Relaxed surfaces of AlZn11Pt4 (P-42m)

Miller indices refer to the conventional cell with roughly a = 5.3 Å, c = 7.9 Å. A slab's termination, or an adsorbate's site, needn't be the most stable one. Unless it was free, the lattice is the bulk crystal's, which may come from another functional.

A (101) slab (2 Al, 8 Pt and 22 Zn atoms), relaxed in RPBE with the first 16 atoms held:
32
Lattice="5.4449 0 0 0 9.7225 0 0 0 21.1014" pbc="T T F"
Pt 4.147 4.34 9.45
Zn 1.419 9.176 9.439
Zn 0 1.812 9.46
Zn 2.722 1.812 9.46
Zn 1.419 4.171 9.48
Al 0 6.673 9.46
Zn 2.722 6.673 9.46
Pt 4.147 9.006 9.47
Zn 4.026 2.71 11.641
Pt 1.298 7.552 11.621
Zn 0 0.287 11.715
Zn 2.722 0.287 11.715
Zn 0 5.149 11.715
Zn 2.722 5.149 11.715
Pt 1.298 2.745 11.809
Zn 4.026 7.587 11.79
Zn 4.029 0.91 7.014
Zn 3.96 5.779 6.973
Zn 2.633 8.232 7.047
Zn 2.639 3.355 7.061
Zn 5.416 3.357 7.081
Zn 5.415 8.247 7.055
Pt 1.315 0.953 7.308
Pt 1.227 5.823 7.414
Pt 4.183 1.28 13.835
Pt 4.172 5.935 13.872
Al 5.413 3.597 14.007
Zn 2.73 3.608 14.137
Zn 0.046 8.466 14.089
Zn 1.462 1.135 14.211
Zn 1.455 6.085 14.198
Zn 2.817 8.481 14.155

A (101) slab (2 Al, 8 Pt and 22 Zn atoms), relaxed in RPBE with the first 16 atoms held:
32
Lattice="5.4449 0 0 0 9.7225 0 0 0 21.1014" pbc="T T F"
Zn 3.96 5.779 5.723
Zn 4.029 0.91 5.764
Zn 2.639 3.355 5.811
Zn 5.416 3.357 5.831
Zn 2.633 8.232 5.797
Zn 5.415 8.247 5.805
Pt 1.315 0.953 6.058
Pt 1.227 5.823 6.164
Zn 0 1.812 8.21
Zn 2.722 1.812 8.21
Zn 1.419 4.171 8.23
Pt 4.147 4.34 8.2
Al 0 6.673 8.21
Zn 2.722 6.673 8.21
Pt 4.147 9.006 8.22
Zn 1.419 9.176 8.189
Pt 1.255 7.512 10.296
Zn 3.991 2.739 10.373
Zn 0.026 0.244 10.484
Zn 2.679 0.27 10.522
Pt 1.273 2.709 10.532
Zn 0.019 5.123 10.462
Zn 2.676 5.144 10.526
Zn 3.98 7.618 10.584
Pt 4.198 1.283 12.566
Pt 4.191 5.926 12.623
Al 5.429 3.589 12.751
Zn 2.742 3.595 12.907
Zn 0.08 8.447 12.854
Zn 1.472 1.139 12.971
Zn 1.471 6.098 12.964
Zn 2.838 8.481 12.982

A (101) slab (2 Al, 8 Pt and 22 Zn atoms), relaxed in RPBE with the first 16 atoms held:
32
Lattice="5.4449 0 0 0 9.7225 0 0 0 21.1014" pbc="T T F"
Zn 1.462 1.135 5.64
Zn 2.73 3.608 5.714
Zn 1.455 6.085 5.654
Zn 2.817 8.481 5.696
Al 5.413 3.597 5.845
Zn 0.046 8.466 5.763
Pt 4.183 1.28 6.016
Pt 4.172 5.935 5.98
Pt 1.298 2.745 8.042
Zn 0 0.287 8.136
Zn 2.722 0.287 8.136
Zn 0 5.149 8.136
Zn 2.722 5.149 8.136
Zn 4.026 7.587 8.062
Zn 4.026 2.71 8.211
Pt 1.298 7.552 8.23
Zn 1.448 4.15 10.348
Pt 4.183 9.032 10.346
Zn 2.791 1.811 10.446
Zn 5.421 1.834 10.406
Pt 4.168 4.383 10.392
Zn 2.756 6.709 10.416
Al 5.432 6.721 10.395
Zn 1.454 9.151 10.407
Pt 1.217 5.816 12.413
Pt 1.308 0.946 12.536
Zn 2.625 3.359 12.806
Zn 5.407 3.358 12.765
Zn 2.621 8.23 12.834
Zn 5.403 8.248 12.804
Zn 4.025 0.9 12.867
Zn 3.952 5.776 12.878

A (101) slab with C added as an adsorbate (4 Al, 1 C, 16 Pt and 44 Zn atoms), relaxed in RPBE with the first 32 atoms held:
65
Lattice="-10.8898 0 0 -5.4449 -9.7225 0 0 0 21.1014" pbc="T T F"
Zn -14.872 -8.588 5.64
Zn -9.427 -8.588 5.64
Zn -13.605 -6.114 5.714
Zn -8.16 -6.114 5.714
Zn -9.435 -3.637 5.654
Zn -3.99 -3.637 5.654
Zn -8.073 -1.242 5.696
Zn -2.628 -1.242 5.696
Al -10.921 -6.126 5.845
Al -5.477 -6.126 5.845
Zn -10.843 -1.257 5.763
Zn -5.398 -1.257 5.763
Pt -12.151 -8.442 6.016
Pt -6.706 -8.442 6.016
Pt -12.162 -3.787 5.98
Pt -6.718 -3.787 5.98
Pt -9.591 -6.977 8.042
Pt -4.147 -6.977 8.042
Zn -13.612 -9.435 8.136
Zn -10.89 -9.435 8.136
Zn -8.167 -9.435 8.136
Zn -5.445 -9.435 8.136
Zn -10.89 -4.574 8.136
Zn -8.167 -4.574 8.136
Zn -5.445 -4.574 8.136
Zn -2.722 -4.574 8.136
Zn -6.864 -2.136 8.062
Zn -1.419 -2.136 8.062
Zn -12.308 -7.012 8.211
Zn -6.864 -7.012 8.211
Pt -9.591 -2.17 8.23
Pt -4.147 -2.17 8.23
Zn -9.416 -5.551 10.345
Zn -3.981 -5.582 10.303
Al -5.483 -2.969 10.33
Pt -6.711 -0.658 10.318
Zn -13.529 -7.918 10.423
Zn -10.894 -7.862 10.395
Zn -5.457 -7.894 10.401
Pt -12.158 -5.332 10.37
Pt -6.693 -5.309 10.436
Al -10.906 -3.013 10.41
Zn -8.14 -3.001 10.415
Pt -1.255 -0.697 10.363
Zn -9.421 -0.569 10.394
Zn -3.97 -0.568 10.431
Zn -8.084 -7.896 10.461
Zn -2.673 -3.009 10.595
Pt -4.51 -4.058 12.389
Pt -9.635 -3.881 12.433
Pt -14.966 -8.766 12.538
Pt -9.632 -8.694 12.549
Zn -13.685 -6.409 12.736
Zn -10.837 -1.381 12.726
Zn -10.917 -6.371 12.798
Zn -5.547 -6.443 12.787
Zn -8.287 -6.347 12.834
Zn -5.553 -1.399 12.79
Zn -12.299 -8.793 12.939
Zn -6.818 -8.72 12.903
Zn -8.233 -1.471 12.926
Zn -7.051 -3.925 12.956
C -2.971 -3.111 13.047
Zn -12.116 -4.091 13.071
Zn -2.826 -1.115 13.071

A (101) slab with C added as an adsorbate (4 Al, 1 C, 16 Pt and 44 Zn atoms), relaxed in RPBE with the first 32 atoms held:
65
Lattice="-10.8898 0 0 -5.4449 -9.7225 0 0 0 21.1014" pbc="T T F"
Zn -14.872 -8.588 5.64
Zn -9.427 -8.588 5.64
Zn -13.605 -6.114 5.714
Zn -8.16 -6.114 5.714
Zn -9.435 -3.637 5.654
Zn -3.99 -3.637 5.654
Zn -8.073 -1.242 5.696
Zn -2.628 -1.242 5.696
Al -10.921 -6.126 5.845
Al -5.477 -6.126 5.845
Zn -10.843 -1.257 5.763
Zn -5.398 -1.257 5.763
Pt -12.151 -8.442 6.016
Pt -6.706 -8.442 6.016
Pt -12.162 -3.787 5.98
Pt -6.718 -3.787 5.98
Pt -9.591 -6.977 8.042
Pt -4.147 -6.977 8.042
Zn -13.612 -9.435 8.136
Zn -10.89 -9.435 8.136
Zn -8.167 -9.435 8.136
Zn -5.445 -9.435 8.136
Zn -10.89 -4.574 8.136
Zn -8.167 -4.574 8.136
Zn -5.445 -4.574 8.136
Zn -2.722 -4.574 8.136
Zn -6.864 -2.136 8.062
Zn -1.419 -2.136 8.062
Zn -12.308 -7.012 8.211
Zn -6.864 -7.012 8.211
Pt -9.591 -2.17 8.23
Pt -4.147 -2.17 8.23
Zn -9.495 -5.56 10.342
Zn -4.039 -5.579 10.297
Pt -6.773 -5.354 10.344
Zn -2.69 -2.966 10.349
Pt -6.733 -0.679 10.349
Pt -1.258 -0.659 10.33
Zn -13.542 -7.902 10.437
Zn -10.918 -7.878 10.416
Zn -8.103 -7.891 10.43
Zn -5.467 -7.886 10.391
Al -10.907 -2.984 10.403
Zn -8.15 -3.016 10.402
Zn -4.023 -0.561 10.412
Zn -9.46 -0.545 10.376
Pt -12.208 -5.293 10.462
Al -5.521 -3.017 10.614
Pt -3.77 -4.103 12.43
Pt -9.641 -3.877 12.419
Pt -15.02 -8.754 12.537
Pt -9.483 -8.678 12.551
Zn -5.435 -6.38 12.707
Zn -8.265 -1.389 12.711
Zn -13.58 -6.44 12.83
Zn -8.214 -6.376 12.838
Zn -10.845 -6.331 12.785
C -5.407 -3.086 12.792
Zn -2.667 -1.355 12.8
Zn -6.803 -8.752 12.945
Zn -12.28 -8.704 12.909
Zn -10.88 -1.426 12.879
Zn -7.119 -4.096 12.989
Zn -12.168 -3.848 13.034
Zn -5.388 -1.104 12.99

A (101) slab with C added as an adsorbate (4 Al, 1 C, 16 Pt and 44 Zn atoms), relaxed in RPBE with the first 32 atoms held:
65
Lattice="-10.8898 0 0 -5.4449 -9.7225 0 0 0 21.1014" pbc="T T F"
Zn -14.872 -8.588 5.64
Zn -9.427 -8.588 5.64
Zn -13.605 -6.114 5.714
Zn -8.16 -6.114 5.714
Zn -9.435 -3.637 5.654
Zn -3.99 -3.637 5.654
Zn -8.073 -1.242 5.696
Zn -2.628 -1.242 5.696
Al -10.921 -6.126 5.845
Al -5.477 -6.126 5.845
Zn -10.843 -1.257 5.763
Zn -5.398 -1.257 5.763
Pt -12.151 -8.442 6.016
Pt -6.706 -8.442 6.016
Pt -12.162 -3.787 5.98
Pt -6.718 -3.787 5.98
Pt -9.591 -6.977 8.042
Pt -4.147 -6.977 8.042
Zn -13.612 -9.435 8.136
Zn -10.89 -9.435 8.136
Zn -8.167 -9.435 8.136
Zn -5.445 -9.435 8.136
Zn -10.89 -4.574 8.136
Zn -8.167 -4.574 8.136
Zn -5.445 -4.574 8.136
Zn -2.722 -4.574 8.136
Zn -6.864 -2.136 8.062
Zn -1.419 -2.136 8.062
Zn -12.308 -7.012 8.211
Zn -6.864 -7.012 8.211
Pt -9.591 -2.17 8.23
Pt -4.147 -2.17 8.23
Zn -5.419 -7.857 10.339
Zn -9.401 -5.583 10.337
Pt -6.678 -0.671 10.325
Zn -9.375 -0.576 10.335
Zn -10.858 -7.911 10.403
Zn -3.944 -5.578 10.368
Pt -12.134 -5.355 10.416
Pt -6.707 -5.333 10.36
Al -10.886 -3.005 10.398
Zn -8.112 -3.025 10.395
Al -5.441 -2.995 10.386
Zn -2.663 -3.012 10.437
Pt -1.201 -0.662 10.396
Zn -3.942 -0.583 10.409
Zn -8.05 -7.915 10.481
Zn -13.425 -7.899 10.725
Pt -9.633 -3.927 12.411
Pt -4.271 -3.874 12.436
Pt -15.325 -8.977 12.498
Pt -9.541 -8.792 12.549
Zn -10.858 -6.324 12.687
Zn -5.606 -6.315 12.751
Zn -8.271 -1.584 12.767
Zn -5.505 -1.542 12.818
Zn -8.264 -6.392 12.936
Zn -6.949 -3.964 12.927
Zn -12.363 -3.869 12.933
Zn -11.04 -1.597 12.857
Zn -2.873 -1.526 12.917
Zn -6.979 -8.863 12.97
Zn -12.02 -8.972 13.149
C -13.764 -8.001 13.064
Zn -13.811 -6.001 13.113

A (101) slab (4 Al, 16 Pt and 44 Zn atoms), relaxed in RPBE with the first 32 atoms held:
64
Lattice="-10.8898 0 0 -5.4449 -9.7225 0 0 0 21.1014" pbc="T T F"
Zn -14.872 -8.588 5.64
Zn -9.427 -8.588 5.64
Zn -13.605 -6.114 5.714
Zn -8.16 -6.114 5.714
Zn -9.435 -3.637 5.654
Zn -3.99 -3.637 5.654
Zn -8.073 -1.242 5.696
Zn -2.628 -1.242 5.696
Al -10.921 -6.126 5.845
Al -5.477 -6.126 5.845
Zn -10.843 -1.257 5.763
Zn -5.398 -1.257 5.763
Pt -12.151 -8.442 6.016
Pt -6.706 -8.442 6.016
Pt -12.162 -3.787 5.98
Pt -6.718 -3.787 5.98
Pt -9.591 -6.977 8.042
Pt -4.147 -6.977 8.042
Zn -13.612 -9.435 8.136
Zn -10.89 -9.435 8.136
Zn -8.167 -9.435 8.136
Zn -5.445 -9.435 8.136
Zn -10.89 -4.574 8.136
Zn -8.167 -4.574 8.136
Zn -5.445 -4.574 8.136
Zn -2.722 -4.574 8.136
Zn -6.864 -2.136 8.062
Zn -1.419 -2.136 8.062
Zn -12.308 -7.012 8.211
Zn -6.864 -7.012 8.211
Pt -9.591 -2.17 8.23
Pt -4.147 -2.17 8.23
Pt -6.696 -0.69 10.322
Pt -1.25 -0.689 10.326
Zn -10.915 -7.895 10.422
Zn -5.472 -7.895 10.42
Zn -9.432 -5.587 10.36
Zn -3.985 -5.588 10.362
Pt -12.157 -5.341 10.378
Pt -6.713 -5.344 10.384
Al -10.907 -3.01 10.4
Zn -8.132 -3.025 10.433
Al -5.463 -3.011 10.401
Zn -2.689 -3.026 10.435
Zn -9.421 -0.597 10.435
Zn -3.978 -0.595 10.431
Zn -13.543 -7.927 10.469
Zn -8.098 -7.925 10.473
Pt -9.691 -3.925 12.42
Pt -4.248 -3.928 12.422
Pt -15.057 -8.804 12.556
Pt -9.61 -8.805 12.557
Zn -10.967 -6.388 12.796
Zn -5.522 -6.384 12.79
Zn -10.985 -1.508 12.835
Zn -5.539 -1.506 12.835
Zn -12.342 -8.866 12.879
Zn -6.896 -8.865 12.886
Zn -13.734 -6.397 12.868
Zn -8.292 -6.389 12.866
Zn -12.411 -3.988 12.894
Zn -6.966 -3.975 12.897
Zn -8.299 -1.523 12.917
Zn -2.855 -1.528 12.909

A (101) slab with O added as an adsorbate (4 Al, 1 O, 16 Pt and 44 Zn atoms), relaxed in RPBE with the first 32 atoms held:
65
Lattice="-10.8898 0 0 -5.4449 -9.7225 0 0 0 21.1014" pbc="T T F"
Zn -12.374 -3.944 5.723
Zn -6.929 -3.944 5.723
Zn -12.306 -8.813 5.764
Zn -6.861 -8.813 5.764
Zn -13.695 -6.367 5.811
Zn -10.919 -6.365 5.831
Zn -8.25 -6.367 5.811
Zn -5.474 -6.365 5.831
Zn -10.92 -1.475 5.805
Zn -8.257 -1.491 5.797
Zn -5.475 -1.475 5.805
Zn -2.812 -1.491 5.797
Pt -15.019 -8.77 6.058
Pt -9.574 -8.77 6.058
Pt -9.663 -3.9 6.164
Pt -4.218 -3.9 6.164
Zn -13.612 -7.911 8.21
Zn -10.89 -7.911 8.21
Zn -8.167 -7.911 8.21
Zn -5.445 -7.911 8.21
Zn -9.471 -5.552 8.23
Zn -4.026 -5.552 8.23
Pt -12.188 -5.382 8.2
Pt -6.743 -5.382 8.2
Al -10.89 -3.049 8.21
Zn -8.167 -3.049 8.21
Al -5.445 -3.049 8.21
Zn -2.722 -3.049 8.21
Pt -6.743 -0.716 8.22
Pt -1.298 -0.716 8.22
Zn -9.471 -0.547 8.189
Zn -4.026 -0.547 8.189
Pt -9.633 -2.208 10.315
Pt -4.193 -2.228 10.296
Zn -12.36 -6.957 10.398
Zn -6.905 -6.977 10.371
Zn -10.884 -4.601 10.444
Zn -10.84 -9.466 10.493
Zn -5.417 -9.481 10.476
Zn -13.635 -9.436 10.496
Zn -8.202 -9.446 10.541
Pt -9.614 -7.008 10.535
Zn -8.23 -4.576 10.511
Zn -5.432 -4.601 10.491
Zn -6.904 -2.068 10.534
Pt -4.191 -6.996 10.612
Zn -2.791 -4.584 10.62
Zn -1.477 -2.096 10.562
Pt -12.114 -8.436 12.583
Pt -6.634 -8.387 12.581
Pt -12.071 -3.73 12.608
Pt -6.782 -3.694 12.56
Al -10.807 -6.11 12.749
Al -5.461 -6.061 12.829
Zn -14.827 -8.659 12.867
Zn -10.79 -1.276 12.861
Zn -5.343 -1.232 12.872
Zn -9.368 -8.557 12.969
Zn -8.112 -6.09 12.966
Zn -9.41 -3.623 13.032
Zn -8.015 -1.25 13.014
Zn -2.564 -1.198 13.039
Zn -13.341 -6.142 13.193
Zn -3.933 -3.482 13.187
O -4.151 -5.394 13.84

A (101) slab with O added as an adsorbate (4 Al, 1 O, 16 Pt and 44 Zn atoms), relaxed in RPBE with the first 32 atoms held:
65
Lattice="-10.8898 0 0 -5.4449 -9.7225 0 0 0 21.1014" pbc="T T F"
Zn -12.374 -3.944 5.723
Zn -6.929 -3.944 5.723
Zn -12.306 -8.813 5.764
Zn -6.861 -8.813 5.764
Zn -13.695 -6.367 5.811
Zn -10.919 -6.365 5.831
Zn -8.25 -6.367 5.811
Zn -5.474 -6.365 5.831
Zn -10.92 -1.475 5.805
Zn -8.257 -1.491 5.797
Zn -5.475 -1.475 5.805
Zn -2.812 -1.491 5.797
Pt -15.019 -8.77 6.058
Pt -9.574 -8.77 6.058
Pt -9.663 -3.9 6.164
Pt -4.218 -3.9 6.164
Zn -13.612 -7.911 8.21
Zn -10.89 -7.911 8.21
Zn -8.167 -7.911 8.21
Zn -5.445 -7.911 8.21
Zn -9.471 -5.552 8.23
Zn -4.026 -5.552 8.23
Pt -12.188 -5.382 8.2
Pt -6.743 -5.382 8.2
Al -10.89 -3.049 8.21
Zn -8.167 -3.049 8.21
Al -5.445 -3.049 8.21
Zn -2.722 -3.049 8.21
Pt -6.743 -0.716 8.22
Pt -1.298 -0.716 8.22
Zn -9.471 -0.547 8.189
Zn -4.026 -0.547 8.189
Pt -9.636 -2.203 10.305
Pt -4.212 -2.188 10.266
Zn -12.368 -6.964 10.418
Zn -6.912 -6.956 10.38
Zn -10.87 -4.591 10.447
Zn -10.875 -9.458 10.465
Zn -5.417 -9.482 10.48
Zn -8.237 -9.445 10.501
Pt -9.615 -7.008 10.512
Pt -4.208 -7.023 10.529
Zn -8.2 -4.563 10.535
Zn -5.395 -4.6 10.494
Zn -13.681 -9.415 10.598
Zn -2.771 -4.599 10.599
Zn -6.928 -2.064 10.614
Zn -1.486 -2.085 10.595
Pt -6.716 -8.459 12.515
Pt -12.072 -8.434 12.585
Pt -6.622 -3.774 12.638
Pt -12.089 -3.741 12.634
Al -10.783 -6.092 12.731
Al -5.447 -6.126 12.833
Zn -3.897 -3.356 12.846
Zn -9.347 -3.547 12.949
Zn -10.749 -1.219 12.87
Zn -5.341 -1.154 12.933
Zn -9.384 -8.502 13.003
Zn -8.095 -6.089 12.97
Zn -14.829 -8.548 13.131
Zn -8.002 -1.169 13.096
Zn -2.527 -1.1 13.109
Zn -13.279 -6.027 13.295
O -4.13 -6.641 13.912

A (101) slab (4 Al, 16 Pt and 44 Zn atoms), relaxed in RPBE with the first 32 atoms held:
64
Lattice="-10.8898 0 0 -5.4449 -9.7225 0 0 0 21.1014" pbc="T T F"
Zn -12.374 -3.944 5.723
Zn -6.929 -3.944 5.723
Zn -12.306 -8.813 5.764
Zn -6.861 -8.813 5.764
Zn -13.695 -6.367 5.811
Zn -10.919 -6.365 5.831
Zn -8.25 -6.367 5.811
Zn -5.474 -6.365 5.831
Zn -10.92 -1.475 5.805
Zn -8.257 -1.491 5.797
Zn -5.475 -1.475 5.805
Zn -2.812 -1.491 5.797
Pt -15.019 -8.77 6.058
Pt -9.574 -8.77 6.058
Pt -9.663 -3.9 6.164
Pt -4.218 -3.9 6.164
Zn -13.612 -7.911 8.21
Zn -10.89 -7.911 8.21
Zn -8.167 -7.911 8.21
Zn -5.445 -7.911 8.21
Zn -9.471 -5.552 8.23
Zn -4.026 -5.552 8.23
Pt -12.188 -5.382 8.2
Pt -6.743 -5.382 8.2
Al -10.89 -3.049 8.21
Zn -8.167 -3.049 8.21
Al -5.445 -3.049 8.21
Zn -2.722 -3.049 8.21
Pt -6.743 -0.716 8.22
Pt -1.298 -0.716 8.22
Zn -9.471 -0.547 8.189
Zn -4.026 -0.547 8.189
Pt -9.646 -2.202 10.292
Pt -4.2 -2.203 10.293
Zn -12.363 -6.967 10.38
Zn -6.917 -6.965 10.377
Zn -10.864 -9.476 10.494
Zn -5.419 -9.474 10.493
Zn -13.667 -9.441 10.541
Zn -8.22 -9.439 10.538
Pt -9.635 -7.007 10.54
Pt -4.188 -7.004 10.55
Zn -10.88 -4.587 10.466
Zn -8.231 -4.564 10.548
Zn -5.435 -4.585 10.464
Zn -2.783 -4.565 10.55
Zn -6.922 -2.086 10.597
Zn -1.478 -2.087 10.596
Pt -12.113 -8.41 12.574
Pt -6.674 -8.408 12.572
Pt -12.127 -3.767 12.638
Pt -6.683 -3.764 12.636
Al -10.876 -6.105 12.76
Al -5.431 -6.099 12.755
Zn -5.337 -1.25 12.9
Zn -10.784 -1.244 12.898
Zn -14.835 -8.55 12.993
Zn -9.391 -8.551 12.992
Zn -13.571 -6.101 12.976
Zn -8.127 -6.1 12.972
Zn -9.398 -3.593 12.992
Zn -3.953 -3.596 12.985
Zn -8.025 -1.214 13.059
Zn -2.583 -1.218 13.056
